Relaxed surfaces of AuFe8Co3 (P4/nmm)

Miller indices refer to the conventional cell with roughly a = 2.8 Å, c = 35.8 Å. A slab's termination, or an adsorbate's site, needn't be the most stable one. Unless it was free, the lattice is the bulk crystal's, which may come from another functional.

A (001) slab (2 Au, 6 Co and 16 Fe atoms, net moment 55.3 μB), relaxed in r2SCAN:
24
Lattice="2.8406 0 0 0 2.8406 0 0 0 47.8799" pbc="T T F"
Au 2.13 2.13 7.125
Fe 0.71 0.71 8.955
Co 2.13 2.13 10.363
Fe 0.71 0.71 11.789
Fe 2.13 2.13 13.231
Fe 0.71 0.71 14.683
Co 2.13 2.13 16.086
Fe 0.71 0.71 17.487
Fe 2.13 2.13 18.944
Fe 0.71 0.71 20.395
Co 2.13 2.13 21.805
Fe 0.71 0.71 23.195
Fe 2.13 2.13 24.685
Co 0.71 0.71 26.075
Fe 2.13 2.13 27.485
Fe 0.71 0.71 28.936
Fe 2.13 2.13 30.393
Co 0.71 0.71 31.794
Fe 2.13 2.13 33.196
Fe 0.71 0.71 34.649
Fe 2.13 2.13 36.09
Co 0.71 0.71 37.517
Fe 2.13 2.13 38.925
Au 0.71 0.71 40.755
